Relaxed surfaces of TiZrMg2N4 (P2/m)

Miller indices refer to the conventional cell with roughly a = 5.4 Å, b = 3.1 Å, c = 5.4 Å, beta = 109.5°. A slab's termination, or an adsorbate's site, needn't be the most stable one. Unless it was free, the lattice is the bulk crystal's, which may come from another functional.

A (111) slab (8 Mg, 16 N, 4 Ti and 4 Zr atoms), relaxed in r2SCAN+rVV10 with the first 16 atoms held:
32
Lattice="6.1971 0 0 0.0091 6.2191 0 0 0 21.7328" pbc="T T F"
N 4.57 4.615 9.696
N 1.581 1.593 9.84
N 4.552 1.597 9.752
Ti 3.075 3.104 9.768
Mg 6.174 3.104 9.768
N 1.599 4.611 9.784
Zr 3.08 6.214 9.768
Mg 6.179 6.214 9.768
N 2.987 0.04 11.949
N 3.005 3.057 11.893
N 0.015 0.036 12.036
Ti 1.51 1.546 11.965
Mg 4.609 1.546 11.965
N 0.033 3.053 11.981
Zr 1.515 4.656 11.965
Mg 4.613 4.656 11.965
N 6.09 3.157 7.52
Mg 1.49 1.566 7.641
Zr 4.644 1.588 7.588
Mg 1.533 4.63 7.605
N 3.194 6.14 7.583
N 6.096 6.145 7.601
N 3.128 3.105 7.73
Ti 4.754 4.696 7.741
N 1.457 1.546 14.002
Ti 6.038 6.174 13.991
Mg 3.052 0.02 14.128
Mg 3.095 3.084 14.092
Zr 6.139 3.062 14.145
N 1.401 4.729 14.149
N 4.695 4.725 14.132
N 4.693 1.494 14.213

A (111) slab with CO added as an adsorbate (1 C, 8 Mg, 16 N, 1 O, 4 Ti and 4 Zr atoms), relaxed in r2SCAN+rVV10 with the first 16 atoms held:
34
Lattice="6.1971 0 0 0.0091 6.2191 0 0 0 21.7328" pbc="T T F"
Zr 4.644 1.588 6.338
N 6.09 3.157 6.27
N 3.194 6.14 6.333
Mg 1.49 1.566 6.391
Mg 1.533 4.63 6.355
N 6.096 6.145 6.351
N 3.128 3.105 6.48
Ti 4.754 4.696 6.491
N 4.57 4.615 8.446
N 4.552 1.597 8.502
Ti 3.075 3.104 8.518
Mg 6.174 3.104 8.518
N 1.599 4.611 8.534
Zr 3.08 6.214 8.518
Mg 6.179 6.214 8.518
N 1.581 1.593 8.59
Mg 4.619 1.537 10.72
N 3.046 3.074 10.662
Zr 1.561 4.643 10.681
Mg 4.648 4.623 10.72
N 3.035 6.212 10.696
N 0.024 0.028 10.799
Ti 1.487 1.565 10.814
N 0.042 3.027 10.849
N 1.544 1.579 12.763
Ti 6.117 6.019 12.836
Mg 3.141 3.153 12.862
N 4.748 4.707 12.9
Mg 3.049 6.205 12.865
N 4.544 1.519 13.008
N 1.451 4.72 12.966
Zr 0.09 3.126 13.079
C 5.248 1.223 14.126
O 5.566 2.182 14.922

A (111) slab with CO added as an adsorbate (1 C, 8 Mg, 16 N, 1 O, 4 Ti and 4 Zr atoms), relaxed in r2SCAN+rVV10 with the first 16 atoms held:
34
Lattice="6.1971 0 0 0.0091 6.2191 0 0 0 21.7328" pbc="T T F"
Zr 4.644 1.588 6.338
N 6.09 3.157 6.27
N 3.194 6.14 6.333
Mg 1.49 1.566 6.391
Mg 1.533 4.63 6.355
N 6.096 6.145 6.351
N 3.128 3.105 6.48
Ti 4.754 4.696 6.491
N 4.57 4.615 8.446
N 4.552 1.597 8.502
Ti 3.075 3.104 8.518
Mg 6.174 3.104 8.518
N 1.599 4.611 8.534
Zr 3.08 6.214 8.518
Mg 6.179 6.214 8.518
N 1.581 1.593 8.59
N 2.999 0.06 10.679
Mg 4.641 1.592 10.69
N 3.036 3.059 10.679
Zr 1.527 4.593 10.705
N 6.192 0.044 10.808
Ti 1.612 1.509 10.807
N 0.035 3.089 10.81
Mg 4.627 4.647 10.755
Ti 5.989 0.11 12.732
N 1.432 1.449 12.799
N 1.65 4.624 12.848
Mg 3.179 3.002 12.86
N 4.778 4.719 12.927
N 4.712 1.499 12.985
Zr 6.158 3.124 13.064
Mg 3.117 6.205 13.162
C 1.472 4.542 14.205
O 2.163 5.298 14.937

A (111) slab with CO added as an adsorbate (1 C, 8 Mg, 16 N, 1 O, 4 Ti and 4 Zr atoms), relaxed in r2SCAN+rVV10 with the first 16 atoms held:
34
Lattice="6.1971 0 0 0.0091 6.2191 0 0 0 21.7328" pbc="T T F"
Zr 4.644 1.588 6.338
N 6.09 3.157 6.27
N 3.194 6.14 6.333
Mg 1.49 1.566 6.391
Mg 1.533 4.63 6.355
N 6.096 6.145 6.351
N 3.128 3.105 6.48
Ti 4.754 4.696 6.491
N 4.57 4.615 8.446
N 4.552 1.597 8.502
Ti 3.075 3.104 8.518
Mg 6.174 3.104 8.518
N 1.599 4.611 8.534
Zr 3.08 6.214 8.518
Mg 6.179 6.214 8.518
N 1.581 1.593 8.59
N 3.02 0.02 10.686
Mg 4.635 1.545 10.712
N 3.031 3.051 10.669
Mg 4.631 4.613 10.712
Zr 1.55 4.657 10.744
Ti 1.587 1.606 10.783
N 0.059 3.032 10.78
N 6.188 6.211 10.803
Ti 6.041 6.15 12.731
N 1.51 1.554 12.774
Mg 3.081 0.018 12.892
Mg 3.136 3.089 12.883
N 4.711 4.704 12.916
N 1.437 4.755 12.923
N 4.716 1.485 12.99
Zr 6.157 3.036 12.972
C 0.373 3.712 15.349
O 0.633 4.242 16.313

A (111) slab with CO added as an adsorbate (1 C, 8 Mg, 16 N, 1 O, 4 Ti and 4 Zr atoms), relaxed in r2SCAN+rVV10 with the first 16 atoms held:
34
Lattice="6.1971 0 0 0.0091 6.2191 0 0 0 21.7328" pbc="T T F"
Zr 4.644 1.588 6.338
N 6.09 3.157 6.27
N 3.194 6.14 6.333
Mg 1.49 1.566 6.391
Mg 1.533 4.63 6.355
N 6.096 6.145 6.351
N 3.128 3.105 6.48
Ti 4.754 4.696 6.491
N 4.57 4.615 8.446
N 4.552 1.597 8.502
Ti 3.075 3.104 8.518
Mg 6.174 3.104 8.518
N 1.599 4.611 8.534
Zr 3.08 6.214 8.518
Mg 6.179 6.214 8.518
N 1.581 1.593 8.59
N 3.013 0.031 10.695
Mg 4.632 1.553 10.701
N 3.037 3.056 10.656
Mg 4.63 4.633 10.707
Zr 1.546 4.664 10.747
N 0.011 0.022 10.785
Ti 1.583 1.548 10.788
N 0.032 3.056 10.815
N 1.511 1.541 12.774
Ti 5.973 6.195 12.795
Mg 3.122 3.086 12.876
Zr 6.181 3.075 12.913
N 1.49 4.649 12.923
N 4.711 4.711 12.921
Mg 3.072 6.214 12.893
N 4.705 1.475 12.983
C 0.456 6.135 14.952
O 0.924 6.072 15.983

A (111) slab with CO added as an adsorbate (1 C, 8 Mg, 16 N, 1 O, 4 Ti and 4 Zr atoms), relaxed in r2SCAN+rVV10 with the first 16 atoms held:
34
Lattice="6.1971 0 0 0.0091 6.2191 0 0 0 21.7328" pbc="T T F"
Zr 4.644 1.588 6.338
N 6.09 3.157 6.27
N 3.194 6.14 6.333
Mg 1.49 1.566 6.391
Mg 1.533 4.63 6.355
N 6.096 6.145 6.351
N 3.128 3.105 6.48
Ti 4.754 4.696 6.491
N 4.57 4.615 8.446
N 4.552 1.597 8.502
Ti 3.075 3.104 8.518
Mg 6.174 3.104 8.518
N 1.599 4.611 8.534
Zr 3.08 6.214 8.518
Mg 6.179 6.214 8.518
N 1.581 1.593 8.59
N 3.019 0.027 10.689
Mg 4.638 1.545 10.713
N 3.032 3.05 10.667
Mg 4.63 4.62 10.716
Zr 1.563 4.66 10.748
Ti 1.614 1.587 10.793
N 0.044 3.041 10.801
N 6.193 6.215 10.794
Ti 6.044 6.16 12.732
N 1.502 1.543 12.764
Mg 3.088 0.013 12.892
Mg 3.13 3.073 12.942
Zr 6.155 3.054 12.914
N 1.42 4.742 12.916
N 4.712 4.711 12.911
N 4.724 1.479 12.987
C 3.067 3.601 15.212
O 3.076 4.092 16.229

A (111) slab (8 Mg, 16 N, 4 Ti and 4 Zr atoms), relaxed in r2SCAN+rVV10 with the first 16 atoms held:
32
Lattice="6.1971 0 0 0.0091 6.2191 0 0 0 21.7328" pbc="T T F"
Zr 4.644 1.588 6.338
N 6.09 3.157 6.27
N 3.194 6.14 6.333
Mg 1.49 1.566 6.391
Mg 1.533 4.63 6.355
N 6.096 6.145 6.351
N 3.128 3.105 6.48
Ti 4.754 4.696 6.491
N 4.57 4.615 8.446
N 4.552 1.597 8.502
Ti 3.075 3.104 8.518
Mg 6.174 3.104 8.518
N 1.599 4.611 8.534
Zr 3.08 6.214 8.518
Mg 6.179 6.214 8.518
N 1.581 1.593 8.59
N 3.018 0.027 10.689
Mg 4.64 1.543 10.714
N 3.035 3.051 10.664
Mg 4.631 4.62 10.713
Zr 1.559 4.663 10.747
Ti 1.612 1.587 10.793
N 0.047 3.037 10.802
N 6.192 6.213 10.799
Ti 6.032 6.147 12.739
N 1.516 1.555 12.769
Mg 3.082 0.012 12.905
Zr 6.165 3.049 12.924
Mg 3.138 3.091 12.89
N 1.426 4.733 12.918
N 4.708 4.704 12.907
N 4.722 1.48 12.992

A (111) slab (8 Mg, 16 N, 4 Ti and 4 Zr atoms), relaxed in HSE06+D4 with the first 16 atoms held:
32
Lattice="6.1971 0 0 0.0091 6.2191 0 0 0 21.7328" pbc="T T F"
Zr 4.644 1.588 6.338
N 6.09 3.157 6.27
N 3.194 6.14 6.333
Mg 1.49 1.566 6.391
Mg 1.533 4.63 6.355
N 6.096 6.145 6.351
N 3.128 3.105 6.48
Ti 4.754 4.696 6.491
N 4.57 4.615 8.446
N 4.552 1.597 8.502
Ti 3.075 3.104 8.518
Mg 6.174 3.104 8.518
N 1.599 4.611 8.534
Zr 3.08 6.214 8.518
Mg 6.179 6.214 8.518
N 1.581 1.593 8.59
N 3.026 3.053 10.627
N 3.004 0.028 10.662
Mg 4.642 1.538 10.687
Mg 4.633 4.615 10.678
Zr 1.557 4.667 10.72
Ti 1.604 1.593 10.758
N 0.062 3.027 10.773
N 6.198 6.205 10.772
N 1.521 1.574 12.719
Ti 6.025 6.121 12.692
Mg 3.15 3.087 12.832
Mg 3.081 0.022 12.851
N 4.733 1.48 12.944
Zr 6.17 3.029 12.873
N 1.401 4.748 12.873
N 4.712 4.705 12.858

A (111) slab with CO added as an adsorbate (1 C, 8 Mg, 16 N, 1 O, 4 Ti and 4 Zr atoms), relaxed in HSE06+D4 with the first 16 atoms held:
34
Lattice="6.1971 0 0 0.0091 6.2191 0 0 0 21.7328" pbc="T T F"
Zr 4.644 1.588 6.338
N 6.09 3.157 6.27
N 3.194 6.14 6.333
Mg 1.49 1.566 6.391
Mg 1.533 4.63 6.355
N 6.096 6.145 6.351
N 3.128 3.105 6.48
Ti 4.754 4.696 6.491
N 4.57 4.615 8.446
N 4.552 1.597 8.502
Ti 3.075 3.104 8.518
Mg 6.174 3.104 8.518
N 1.599 4.611 8.534
Zr 3.08 6.214 8.518
Mg 6.179 6.214 8.518
N 1.581 1.593 8.59
N 3.044 3.082 10.625
Mg 4.618 1.538 10.687
Zr 1.561 4.64 10.656
Mg 4.648 4.621 10.684
N 3.022 6.211 10.67
N 0.032 0.03 10.771
Ti 1.474 1.558 10.781
N 0.052 3.024 10.82
N 1.547 1.592 12.707
Mg 3.15 3.147 12.803
Ti 6.1 6.008 12.786
Mg 3.037 6.208 12.812
N 1.433 4.723 12.918
N 4.755 4.703 12.853
N 4.556 1.512 12.959
Zr 0.097 3.123 13.023
C 5.265 1.219 14.065
O 5.584 2.168 14.859
